Relaxed structures from a DFT study of these cases:
- a 2-atom Sn cluster on α-cristobalite SiO2(101) with 4.9 F per nm²
- a single Sn adatom on α-cristobalite SiO2(101) with 4.9 F per nm²
- a 3-atom Sn cluster on α-cristobalite SiO2(101) with 4.9 F per nm²
- a 4-atom Sn cluster on α-cristobalite SiO2(101) with 4.9 F per nm²
- a 5-atom Sn cluster on α-cristobalite SiO2(101) with 4.9 F per nm²
- a 6-atom Sn cluster on α-cristobalite SiO2(101) with 4.9 F per nm²

They can include metastable forms and reference structures, such as a clean host or a free molecule. Learned potentials proposed many of the starting structures, and made any amorphous part.

A slab (F8H8O56Si32Sn3), relaxed in r2SCAN+rVV10 with the first 40 atoms held:
107
Lattice="12.8567 0 0 -2.0524 12.6918 0 0 0 26.7" pbc="T T F"
H 7.08 2.814 2
H 3.353 5.987 2
H -0.375 9.16 2
H 8.755 12.333 2
H 1.73 0.184 2.474
H 10.859 3.357 2.474
H 7.132 6.53 2.474
H 3.405 9.703 2.474
O 5.86 1.102 3.332
O 2.133 4.275 3.332
O 11.262 7.448 3.332
O 7.535 10.621 3.332
Si 6.589 2.542 3.355
Si 2.862 5.715 3.355
Si -0.866 8.888 3.355
Si 8.264 12.061 3.355
Si 2.254 0.294 3.843
O 9.267 0.518 3.774
Si 11.383 3.467 3.843
O 5.539 3.691 3.774
Si 7.656 6.64 3.843
O 1.812 6.864 3.774
Si 3.929 9.813 3.843
O 10.941 10.037 3.774
O 0 2.816 3.898
O 9.129 5.989 3.898
O 5.402 9.162 3.898
O 1.675 12.335 3.898
Si 5.232 0.017 4.345
O 2.383 1.84 4.29
Si 1.505 3.19 4.345
O 11.512 5.013 4.29
Si 10.634 6.363 4.345
O 7.785 8.186 4.29
Si 6.907 9.536 4.345
O 4.058 11.359 4.29
O 7.806 2.578 4.414
O 4.078 5.75 4.414
O 0.351 8.923 4.414
O 9.48 12.096 4.414
Si 9.104 1.72 4.845
Si 5.377 4.892 4.845
Si 1.649 8.065 4.845
Si 10.778 11.238 4.844
O 10.408 2.673 4.864
O 6.68 5.847 4.863
O 2.952 9.02 4.863
O -0.775 12.192 4.864
O 5.259 0.642 5.835
O 1.534 3.816 5.834
O 10.668 6.999 5.829
O 6.937 10.159 5.834
O 8.902 1.131 6.332
O 5.179 4.301 6.331
O 1.447 7.473 6.33
O 10.576 10.647 6.33
Si 4.705 0.368 7.324
O 0.237 2.105 7.318
Si 0.978 3.54 7.322
O 9.363 5.276 7.278
Si 10.104 6.713 7.312
O 5.624 8.458 7.32
Si 6.376 9.887 7.321
O 1.908 11.626 7.323
O 3.662 1.527 7.733
O -0.068 4.697 7.731
O 9.057 7.866 7.727
O 5.339 11.054 7.72
Si 9.507 1.282 7.823
Si 5.778 4.459 7.824
Si 2.047 7.625 7.823
Si -1.678 10.797 7.822
O 10.978 0.626 7.896
O 7.249 3.803 7.904
O 3.517 6.965 7.899
O -0.206 10.14 7.893
O 9.645 2.837 8.242
O 5.918 6.012 8.241
O 2.191 9.178 8.242
O -1.537 12.348 8.243
Si 12.486 0.995 8.314
Si 8.763 4.178 8.292
Si 5.023 7.344 8.315
Si 1.301 10.512 8.314
O 5.918 0.406 8.386
O 2.188 3.578 8.386
O 11.309 6.739 8.382
O 7.588 9.918 8.385
O 8.525 0.502 8.83
Si 3.495 2.732 8.795
O 4.791 3.681 8.827
Si -0.237 5.901 8.793
O 1.058 6.852 8.828
Si 8.895 9.071 8.791
O 10.194 10.017 8.826
Si 5.172 12.251 8.791
F 8.836 4.789 9.741
F 12.531 1.566 9.776
F 5.065 7.912 9.779
F 1.34 11.08 9.778
F 3.293 2.147 10.232
F -0.441 5.312 10.229
F 8.692 8.481 10.227
F 4.969 11.636 10.218
Sn 6.359 3.791 12.119
Sn 8.862 2.176 12.156
Sn 6.424 1.163 12.985

A slab (F8H8O56Si32Sn3), relaxed in r2SCAN+rVV10 with the first 40 atoms held:
107
Lattice="12.8567 0 0 -2.0524 12.6918 0 0 0 26.7" pbc="T T F"
H 7.08 2.814 2
H 3.353 5.987 2
H -0.375 9.16 2
H 8.755 12.333 2
H 1.73 0.184 2.474
H 10.859 3.357 2.474
H 7.132 6.53 2.474
H 3.405 9.703 2.474
O 5.86 1.102 3.332
O 2.133 4.275 3.332
O 11.262 7.448 3.332
O 7.535 10.621 3.332
Si 6.589 2.542 3.355
Si 2.862 5.715 3.355
Si -0.866 8.888 3.355
Si 8.264 12.061 3.355
Si 2.254 0.294 3.843
O 9.267 0.518 3.774
Si 11.383 3.467 3.843
O 5.539 3.691 3.774
Si 7.656 6.64 3.843
O 1.812 6.864 3.774
Si 3.929 9.813 3.843
O 10.941 10.037 3.774
O 0 2.816 3.898
O 9.129 5.989 3.898
O 5.402 9.162 3.898
O 1.675 12.335 3.898
Si 5.232 0.017 4.345
O 2.383 1.84 4.29
Si 1.505 3.19 4.345
O 11.512 5.013 4.29
Si 10.634 6.363 4.345
O 7.785 8.186 4.29
Si 6.907 9.536 4.345
O 4.058 11.359 4.29
O 7.806 2.578 4.414
O 4.078 5.75 4.414
O 0.351 8.923 4.414
O 9.48 12.096 4.414
Si 9.104 1.72 4.845
Si 5.377 4.893 4.845
Si 1.649 8.065 4.845
Si 10.778 11.238 4.844
O 10.407 2.673 4.864
O 6.68 5.846 4.863
O 2.952 9.019 4.863
O -0.775 12.192 4.863
O 5.26 0.642 5.835
O 1.534 3.816 5.834
O 10.668 6.998 5.83
O 6.937 10.159 5.834
O 8.902 1.133 6.332
O 5.177 4.301 6.33
O 1.447 7.473 6.33
O 10.576 10.647 6.329
Si 4.708 0.364 7.324
O 0.243 2.099 7.316
Si 0.981 3.535 7.322
O 9.368 5.27 7.277
Si 10.106 6.707 7.312
O 5.629 8.452 7.318
Si 6.379 9.883 7.321
O 1.915 11.621 7.323
O 3.664 1.519 7.738
O -0.066 4.689 7.734
O 9.058 7.858 7.731
O 5.338 11.045 7.724
Si 9.508 1.279 7.823
Si 5.779 4.456 7.823
Si 2.048 7.622 7.823
Si -1.677 10.793 7.821
O 10.98 0.626 7.893
O 7.25 3.8 7.897
O 3.518 6.963 7.896
O -0.204 10.138 7.889
O 9.643 2.833 8.249
O 5.917 6.007 8.245
O 2.192 9.174 8.246
O -1.537 12.344 8.247
Si 12.489 0.992 8.312
Si 8.762 4.175 8.291
Si 5.025 7.34 8.314
Si 1.302 10.51 8.313
O 5.923 0.403 8.385
O 2.192 3.574 8.386
O 11.311 6.734 8.382
O 7.591 9.913 8.384
O 8.531 0.493 8.829
Si 3.498 2.727 8.796
O 4.796 3.673 8.826
Si -0.235 5.896 8.794
O 1.061 6.846 8.827
Si 8.897 9.065 8.792
O 10.197 10.009 8.825
Si 5.175 12.246 8.791
F 8.827 4.791 9.739
F 12.531 1.565 9.774
F 5.064 7.912 9.775
F 1.339 11.08 9.777
F 3.297 2.144 10.235
F -0.439 5.31 10.23
F 8.694 8.48 10.229
F 4.968 11.634 10.219
Sn 6.41 3.581 12.143
Sn 9.099 2.291 12.2
Sn 6.807 0.993 13.044

A slab (F8H8O56Si32Sn3), relaxed in r2SCAN+rVV10 with the first 40 atoms held:
107
Lattice="12.8567 0 0 -2.0524 12.6918 0 0 0 26.7" pbc="T T F"
H 7.08 2.814 2
H 3.353 5.987 2
H -0.375 9.16 2
H 8.755 12.333 2
H 1.73 0.184 2.474
H 10.859 3.357 2.474
H 7.132 6.53 2.474
H 3.405 9.703 2.474
O 5.86 1.102 3.332
O 2.133 4.275 3.332
O 11.262 7.448 3.332
O 7.535 10.621 3.332
Si 6.589 2.542 3.355
Si 2.862 5.715 3.355
Si -0.866 8.888 3.355
Si 8.264 12.061 3.355
Si 2.254 0.294 3.843
O 9.267 0.518 3.774
Si 11.383 3.467 3.843
O 5.539 3.691 3.774
Si 7.656 6.64 3.843
O 1.812 6.864 3.774
Si 3.929 9.813 3.843
O 10.941 10.037 3.774
O 0 2.816 3.898
O 9.129 5.989 3.898
O 5.402 9.162 3.898
O 1.675 12.335 3.898
Si 5.232 0.017 4.345
O 2.383 1.84 4.29
Si 1.505 3.19 4.345
O 11.512 5.013 4.29
Si 10.634 6.363 4.345
O 7.785 8.186 4.29
Si 6.907 9.536 4.345
O 4.058 11.359 4.29
O 7.806 2.578 4.414
O 4.078 5.75 4.414
O 0.351 8.923 4.414
O 9.48 12.096 4.414
Si 9.103 1.719 4.845
Si 5.376 4.892 4.845
Si 1.649 8.065 4.845
Si 10.779 11.239 4.844
O 10.407 2.673 4.864
O 6.679 5.846 4.864
O 2.953 9.019 4.864
O -0.775 12.194 4.864
O 5.265 0.652 5.83
O 1.53 3.815 5.835
O 10.664 6.99 5.833
O 6.936 10.163 5.834
O 8.901 1.126 6.33
O 5.175 4.298 6.329
O 1.445 7.472 6.329
O 10.586 10.648 6.331
Si 4.709 0.367 7.316
O 0.235 2.108 7.326
Si 0.978 3.544 7.325
O 9.374 5.275 7.321
Si 10.112 6.712 7.323
O 5.641 8.45 7.317
Si 6.381 9.885 7.322
O 1.918 11.622 7.295
O 3.661 1.519 7.732
O -0.064 4.701 7.738
O 9.064 7.866 7.732
O 5.337 11.042 7.733
Si 9.508 1.276 7.821
Si 5.784 4.448 7.82
Si 2.057 7.619 7.818
Si -1.67 10.801 7.824
O 10.978 0.616 7.889
O 7.255 3.79 7.886
O 3.528 6.961 7.882
O -0.196 10.149 7.904
O 9.652 2.828 8.242
O 5.926 6.001 8.239
O 2.202 9.173 8.234
O -1.532 12.352 8.249
Si 12.482 0.994 8.314
Si 8.762 4.163 8.311
Si 5.034 7.335 8.306
Si 1.32 10.513 8.298
O 5.918 0.402 8.382
O 2.196 3.576 8.382
O 11.326 6.755 8.383
O 7.594 9.923 8.384
O 8.524 0.5 8.831
Si 3.5 2.728 8.792
O 4.802 3.669 8.828
Si -0.227 5.908 8.802
O 1.08 6.843 8.83
Si 8.899 9.073 8.791
O 10.199 10.017 8.822
Si 5.172 12.248 8.794
F 12.514 1.56 9.78
F 8.796 4.73 9.775
F 5.067 7.902 9.771
F 1.397 11.106 9.755
F 3.294 2.139 10.228
F -0.437 5.313 10.234
F 8.695 8.486 10.229
F 4.965 11.662 10.231
Sn -0.784 9.101 11.763
Sn -0.69 12.039 12.367
Sn 10.423 10.323 13.62

A slab (F8H8O56Si32Sn3), relaxed in r2SCAN+rVV10 with the first 40 atoms held:
107
Lattice="12.8567 0 0 -2.0524 12.6918 0 0 0 26.7" pbc="T T F"
H 7.08 2.814 2
H 3.353 5.987 2
H -0.375 9.16 2
H 8.755 12.333 2
H 1.73 0.184 2.474
H 10.859 3.357 2.474
H 7.132 6.53 2.474
H 3.405 9.703 2.474
O 5.86 1.102 3.332
O 2.133 4.275 3.332
O 11.262 7.448 3.332
O 7.535 10.621 3.332
Si 6.589 2.542 3.355
Si 2.862 5.715 3.355
Si -0.866 8.888 3.355
Si 8.264 12.061 3.355
Si 2.254 0.294 3.843
O 9.267 0.518 3.774
Si 11.383 3.467 3.843
O 5.539 3.691 3.774
Si 7.656 6.64 3.843
O 1.812 6.864 3.774
Si 3.929 9.813 3.843
O 10.941 10.037 3.774
O 0 2.816 3.898
O 9.129 5.989 3.898
O 5.402 9.162 3.898
O 1.675 12.335 3.898
Si 5.232 0.017 4.345
O 2.383 1.84 4.29
Si 1.505 3.19 4.345
O 11.512 5.013 4.29
Si 10.634 6.363 4.345
O 7.785 8.186 4.29
Si 6.907 9.536 4.345
O 4.058 11.359 4.29
O 7.806 2.578 4.414
O 4.078 5.75 4.414
O 0.351 8.923 4.414
O 9.48 12.096 4.414
Si 9.103 1.718 4.846
Si 5.377 4.892 4.846
Si 1.649 8.065 4.846
Si 10.778 11.237 4.846
O 10.409 2.672 4.867
O 6.68 5.848 4.867
O 2.954 9.02 4.867
O -0.774 12.192 4.867
O 5.262 0.644 5.835
O 1.533 3.819 5.834
O 10.669 6.999 5.831
O 6.933 10.162 5.836
O 8.899 1.126 6.332
O 5.179 4.3 6.332
O 1.447 7.47 6.331
O 10.573 10.643 6.331
Si 4.703 0.362 7.322
O 0.235 2.096 7.303
Si 0.972 3.534 7.32
O 9.369 5.264 7.275
Si 10.102 6.706 7.313
O 5.623 8.45 7.312
Si 6.371 9.884 7.323
O 1.909 11.617 7.308
O 3.653 1.519 7.727
O -0.077 4.69 7.729
O 9.05 7.856 7.727
O 5.329 11.044 7.731
Si 9.508 1.273 7.824
Si 5.783 4.452 7.826
Si 2.048 7.619 7.826
Si -1.677 10.788 7.824
O 10.98 0.613 7.884
O 7.256 3.799 7.904
O 3.517 6.956 7.9
O -0.205 10.128 7.889
O 9.654 2.827 8.242
O 5.922 6.006 8.245
O 2.195 9.174 8.241
O -1.534 12.341 8.243
Si 12.487 0.988 8.306
Si 8.772 4.168 8.297
Si 5.025 7.339 8.314
Si 1.302 10.509 8.308
O 5.914 0.4 8.387
O 2.182 3.573 8.387
O 11.307 6.737 8.385
O 7.585 9.913 8.386
O 8.532 0.485 8.83
Si 3.489 2.724 8.79
O 4.788 3.671 8.821
Si -0.24 5.893 8.796
O 1.057 6.843 8.829
Si 8.89 9.061 8.792
O 10.193 10.005 8.826
Si 5.169 12.246 8.803
F 8.859 4.788 9.743
F 12.523 1.568 9.767
F 5.068 7.915 9.777
F 1.343 11.085 9.771
F 3.289 2.131 10.229
F -0.444 5.304 10.233
F 8.686 8.469 10.229
F 4.962 11.639 10.232
Sn 6.672 2.676 11.709
Sn 6.483 5.475 12.331
Sn 5.031 3.653 13.812

A slab (F8H8O56Si32Sn3, net moment 2 μB), relaxed in r2SCAN+rVV10 with the first 40 atoms held:
107
Lattice="12.8567 0 0 -2.0524 12.6918 0 0 0 26.7" pbc="T T F"
H 7.08 2.814 2
H 3.353 5.987 2
H -0.375 9.16 2
H 8.755 12.333 2
H 1.73 0.184 2.474
H 10.859 3.357 2.474
H 7.132 6.53 2.474
H 3.405 9.703 2.474
O 5.86 1.102 3.332
O 2.133 4.275 3.332
O 11.262 7.448 3.332
O 7.535 10.621 3.332
Si 6.589 2.542 3.355
Si 2.862 5.715 3.355
Si -0.866 8.888 3.355
Si 8.264 12.061 3.355
Si 2.254 0.294 3.843
O 9.267 0.518 3.774
Si 11.383 3.467 3.843
O 5.539 3.691 3.774
Si 7.656 6.64 3.843
O 1.812 6.864 3.774
Si 3.929 9.813 3.843
O 10.941 10.037 3.774
O 0 2.816 3.898
O 9.129 5.989 3.898
O 5.402 9.162 3.898
O 1.675 12.335 3.898
Si 5.232 0.017 4.345
O 2.383 1.84 4.29
Si 1.505 3.19 4.345
O 11.512 5.013 4.29
Si 10.634 6.363 4.345
O 7.785 8.186 4.29
Si 6.907 9.536 4.345
O 4.058 11.359 4.29
O 7.806 2.578 4.414
O 4.078 5.75 4.414
O 0.351 8.923 4.414
O 9.48 12.096 4.414
Si 9.104 1.719 4.846
Si 5.376 4.892 4.846
Si 1.649 8.065 4.846
Si 10.779 11.238 4.846
O 10.408 2.673 4.866
O 6.68 5.847 4.866
O 2.954 9.019 4.866
O -0.774 12.193 4.865
O 5.266 0.654 5.83
O 1.537 3.815 5.834
O 10.662 6.989 5.835
O 6.935 10.163 5.834
O 8.9 1.125 6.331
O 5.173 4.299 6.331
O 1.446 7.476 6.332
O 10.581 10.645 6.331
Si 4.698 0.364 7.312
O 0.219 2.108 7.311
Si 0.97 3.539 7.319
O 9.355 5.278 7.312
Si 10.102 6.711 7.322
O 5.634 8.448 7.313
Si 6.374 9.885 7.321
O 1.906 11.618 7.274
O 3.649 1.517 7.726
O -0.07 4.704 7.718
O 9.057 7.87 7.732
O 5.328 11.042 7.729
Si 9.5 1.276 7.825
Si 5.774 4.447 7.825
Si 2.05 7.626 7.825
Si -1.676 10.802 7.826
O 10.969 0.614 7.902
O 7.245 3.788 7.899
O 3.519 6.966 7.899
O -0.205 10.146 7.909
O 9.646 2.83 8.242
O 5.917 6 8.246
O 2.192 9.18 8.245
O -1.536 12.356 8.241
Si 12.477 0.997 8.312
Si 8.754 4.165 8.31
Si 5.029 7.338 8.312
Si 1.31 10.522 8.296
O 5.901 0.393 8.386
O 2.179 3.568 8.388
O 11.31 6.744 8.391
O 7.583 9.921 8.388
O 8.508 0.504 8.83
Si 3.487 2.721 8.792
O 4.786 3.668 8.828
Si -0.236 5.9 8.791
O 1.065 6.843 8.829
Si 8.891 9.076 8.793
O 10.187 10.027 8.826
Si 5.16 12.245 8.794
F 1.392 11.144 9.74
F 12.522 1.572 9.774
F 8.799 4.741 9.773
F 5.075 7.914 9.774
F 3.285 2.129 10.228
F -0.432 5.284 10.22
F 8.687 8.489 10.232
F 4.96 11.653 10.231
Sn -1.161 10.206 12.126
Sn 1.064 8.458 12.193
Sn 11.328 7.478 12.806

A slab (F8H8O56Si32Sn3, net moment 2 μB), relaxed in r2SCAN+rVV10 with the first 40 atoms held:
107
Lattice="12.8567 0 0 -2.0524 12.6918 0 0 0 26.7" pbc="T T F"
H 7.08 2.814 2
H 3.353 5.987 2
H -0.375 9.16 2
H 8.755 12.333 2
H 1.73 0.184 2.474
H 10.859 3.357 2.474
H 7.132 6.53 2.474
H 3.405 9.703 2.474
O 5.86 1.102 3.332
O 2.133 4.275 3.332
O 11.262 7.448 3.332
O 7.535 10.621 3.332
Si 6.589 2.542 3.355
Si 2.862 5.715 3.355
Si -0.866 8.888 3.355
Si 8.264 12.061 3.355
Si 2.254 0.294 3.843
O 9.267 0.518 3.774
Si 11.383 3.467 3.843
O 5.539 3.691 3.774
Si 7.656 6.64 3.843
O 1.812 6.864 3.774
Si 3.929 9.813 3.843
O 10.941 10.037 3.774
O 0 2.816 3.898
O 9.129 5.989 3.898
O 5.402 9.162 3.898
O 1.675 12.335 3.898
Si 5.232 0.017 4.345
O 2.383 1.84 4.29
Si 1.505 3.19 4.345
O 11.512 5.013 4.29
Si 10.634 6.363 4.345
O 7.785 8.186 4.29
Si 6.907 9.536 4.345
O 4.058 11.359 4.29
O 7.806 2.578 4.414
O 4.078 5.75 4.414
O 0.351 8.923 4.414
O 9.48 12.096 4.414
Si 9.104 1.719 4.845
Si 5.377 4.892 4.845
Si 1.649 8.065 4.846
Si 10.778 11.238 4.846
O 10.408 2.673 4.866
O 6.68 5.847 4.866
O 2.953 9.02 4.866
O -0.774 12.192 4.865
O 5.26 0.643 5.835
O 1.532 3.817 5.834
O 10.667 6.998 5.831
O 6.939 10.161 5.834
O 8.899 1.13 6.332
O 5.179 4.3 6.332
O 1.444 7.472 6.331
O 10.577 10.643 6.331
Si 4.697 0.365 7.321
O 0.225 2.105 7.31
Si 0.968 3.541 7.32
O 9.359 5.274 7.28
Si 10.099 6.711 7.313
O 5.621 8.453 7.309
Si 6.372 9.884 7.319
O 1.895 11.624 7.306
O 3.654 1.526 7.729
O -0.077 4.699 7.726
O 9.052 7.866 7.726
O 5.329 11.048 7.716
Si 9.502 1.28 7.825
Si 5.776 4.457 7.827
Si 2.044 7.624 7.826
Si -1.682 10.796 7.826
O 10.972 0.62 7.901
O 7.247 3.801 7.911
O 3.513 6.962 7.904
O -0.213 10.135 7.904
O 9.645 2.834 8.246
O 5.917 6.011 8.243
O 2.188 9.178 8.241
O -1.538 12.349 8.243
Si 12.482 0.995 8.311
Si 8.762 4.176 8.3
Si 5.022 7.344 8.313
Si 1.298 10.514 8.31
O 5.903 0.393 8.392
O 2.177 3.575 8.387
O 11.302 6.742 8.387
O 7.578 9.913 8.39
O 8.516 0.497 8.827
Si 3.486 2.731 8.79
O 4.78 3.683 8.826
Si -0.243 5.9 8.794
O 1.051 6.853 8.83
Si 8.888 9.068 8.794
O 10.186 10.017 8.828
Si 5.164 12.244 8.789
F 8.845 4.796 9.744
F 12.529 1.572 9.772
F 5.07 7.923 9.772
F 1.348 11.092 9.771
F 3.279 2.142 10.229
F -0.444 5.308 10.23
F 8.688 8.473 10.229
F 4.971 11.627 10.218
Sn 6.285 3.953 12.149
Sn 8.438 2.107 12.232
Sn 5.781 1.21 12.679

A slab (F8H8O56Si32Sn3), relaxed in r2SCAN+rVV10 with the first 40 atoms held:
107
Lattice="12.8567 0 0 -2.0524 12.6918 0 0 0 26.7" pbc="T T F"
H 7.08 2.814 2
H 3.353 5.987 2
H -0.375 9.16 2
H 8.755 12.333 2
H 1.73 0.184 2.474
H 10.859 3.357 2.474
H 7.132 6.53 2.474
H 3.405 9.703 2.474
O 5.86 1.102 3.332
O 2.133 4.275 3.332
O 11.262 7.448 3.332
O 7.535 10.621 3.332
Si 6.589 2.542 3.355
Si 2.862 5.715 3.355
Si -0.866 8.888 3.355
Si 8.264 12.061 3.355
Si 2.254 0.294 3.843
O 9.267 0.518 3.774
Si 11.383 3.467 3.843
O 5.539 3.691 3.774
Si 7.656 6.64 3.843
O 1.812 6.864 3.774
Si 3.929 9.813 3.843
O 10.941 10.037 3.774
O 0 2.816 3.898
O 9.129 5.989 3.898
O 5.402 9.162 3.898
O 1.675 12.335 3.898
Si 5.232 0.017 4.345
O 2.383 1.84 4.29
Si 1.505 3.19 4.345
O 11.512 5.013 4.29
Si 10.634 6.363 4.345
O 7.785 8.186 4.29
Si 6.907 9.536 4.345
O 4.058 11.359 4.29
O 7.806 2.578 4.414
O 4.078 5.75 4.414
O 0.351 8.923 4.414
O 9.48 12.096 4.414
Si 9.105 1.72 4.844
Si 5.376 4.892 4.846
Si 1.649 8.065 4.845
Si 10.778 11.238 4.846
O 10.408 2.674 4.866
O 6.68 5.847 4.865
O 2.953 9.02 4.865
O -0.774 12.192 4.865
O 5.261 0.645 5.834
O 1.538 3.821 5.833
O 10.66 6.992 5.834
O 6.939 10.164 5.833
O 8.906 1.127 6.33
O 5.175 4.299 6.332
O 1.446 7.47 6.33
O 10.575 10.645 6.331
Si 4.7 0.365 7.32
O 0.241 2.101 7.302
Si 0.98 3.539 7.319
O 9.364 5.276 7.311
Si 10.105 6.713 7.323
O 5.641 8.443 7.306
Si 6.38 9.879 7.319
O 1.905 11.621 7.309
O 3.658 1.522 7.734
O -0.068 4.693 7.732
O 9.06 7.868 7.739
O 5.324 11.03 7.725
Si 9.512 1.278 7.821
Si 5.78 4.448 7.826
Si 2.052 7.62 7.822
Si -1.676 10.793 7.824
O 10.985 0.624 7.897
O 7.251 3.79 7.897
O 3.523 6.962 7.891
O -0.205 10.131 7.891
O 9.646 2.828 8.249
O 5.922 6 8.246
O 2.196 9.174 8.24
O -1.528 12.346 8.241
Si 12.497 0.994 8.306
Si 8.759 4.167 8.311
Si 5.032 7.337 8.306
Si 1.302 10.508 8.306
O 5.912 0.395 8.384
O 2.189 3.574 8.386
O 11.319 6.746 8.384
O 7.587 9.919 8.386
O 8.522 0.485 8.814
Si 3.495 2.727 8.798
O 4.794 3.672 8.832
Si -0.232 5.898 8.795
O 1.068 6.844 8.83
Si 8.895 9.076 8.803
O 10.198 10.016 8.831
Si 5.166 12.237 8.784
F 12.558 1.582 9.763
F 8.806 4.753 9.77
F 5.071 7.918 9.766
F 1.344 11.082 9.768
F 3.289 2.137 10.234
F -0.436 5.311 10.232
F 8.689 8.485 10.238
F 4.972 11.65 10.225
Sn 8.275 12.44 11.832
Sn 8.241 1.891 12.051
Sn 10.251 1.567 13.902

A slab (F8H8O56Si32Sn3, net moment 2 μB), relaxed in r2SCAN+rVV10 with the first 40 atoms held:
107
Lattice="12.8567 0 0 -2.0524 12.6918 0 0 0 26.7" pbc="T T F"
H 7.08 2.814 2
H 3.353 5.987 2
H -0.375 9.16 2
H 8.755 12.333 2
H 1.73 0.184 2.474
H 10.859 3.357 2.474
H 7.132 6.53 2.474
H 3.405 9.703 2.474
O 5.86 1.102 3.332
O 2.133 4.275 3.332
O 11.262 7.448 3.332
O 7.535 10.621 3.332
Si 6.589 2.542 3.355
Si 2.862 5.715 3.355
Si -0.866 8.888 3.355
Si 8.264 12.061 3.355
Si 2.254 0.294 3.843
O 9.267 0.518 3.774
Si 11.383 3.467 3.843
O 5.539 3.691 3.774
Si 7.656 6.64 3.843
O 1.812 6.864 3.774
Si 3.929 9.813 3.843
O 10.941 10.037 3.774
O 0 2.816 3.898
O 9.129 5.989 3.898
O 5.402 9.162 3.898
O 1.675 12.335 3.898
Si 5.232 0.017 4.345
O 2.383 1.84 4.29
Si 1.505 3.19 4.345
O 11.512 5.013 4.29
Si 10.634 6.363 4.345
O 7.785 8.186 4.29
Si 6.907 9.536 4.345
O 4.058 11.359 4.29
O 7.806 2.578 4.414
O 4.078 5.75 4.414
O 0.351 8.923 4.414
O 9.48 12.096 4.414
Si 9.103 1.719 4.846
Si 5.376 4.892 4.845
Si 1.649 8.065 4.846
Si 10.78 11.238 4.845
O 10.408 2.673 4.866
O 6.68 5.846 4.866
O 2.953 9.019 4.866
O -0.774 12.194 4.865
O 5.267 0.654 5.83
O 1.53 3.816 5.835
O 10.663 6.991 5.834
O 6.935 10.163 5.834
O 8.899 1.125 6.33
O 5.172 4.297 6.33
O 1.444 7.471 6.33
O 10.588 10.647 6.332
Si 4.702 0.364 7.312
O 0.224 2.109 7.321
Si 0.972 3.542 7.325
O 9.367 5.273 7.313
Si 10.106 6.71 7.322
O 5.636 8.444 7.309
Si 6.374 9.882 7.32
O 1.912 11.617 7.277
O 3.652 1.515 7.728
O -0.067 4.703 7.737
O 9.053 7.862 7.729
O 5.328 11.037 7.731
Si 9.502 1.273 7.824
Si 5.779 4.444 7.822
Si 2.053 7.621 7.822
Si -1.672 10.799 7.828
O 10.971 0.612 7.896
O 7.25 3.787 7.891
O 3.522 6.958 7.889
O -0.198 10.148 7.913
O 9.648 2.825 8.244
O 5.92 5.997 8.244
O 2.202 9.176 8.233
O -1.535 12.353 8.248
Si 12.478 0.994 8.314
Si 8.758 4.162 8.308
Si 5.03 7.334 8.306
Si 1.321 10.517 8.295
O 5.906 0.393 8.385
O 2.187 3.571 8.386
O 11.316 6.752 8.387
O 7.583 9.917 8.387
O 8.513 0.499 8.829
Si 3.492 2.72 8.792
O 4.794 3.664 8.828
Si -0.233 5.908 8.803
O 1.071 6.846 8.833
Si 8.891 9.069 8.79
O 10.19 10.014 8.818
Si 5.163 12.242 8.795
F 1.416 11.124 9.744
F 12.513 1.567 9.778
F 8.795 4.737 9.771
F 5.07 7.909 9.768
F 3.289 2.13 10.229
F -0.439 5.31 10.236
F 8.688 8.477 10.228
F 4.961 11.654 10.232
Sn -0.83 9.121 11.8
Sn -0.838 11.896 12.39
Sn 10.075 10.222 13.553
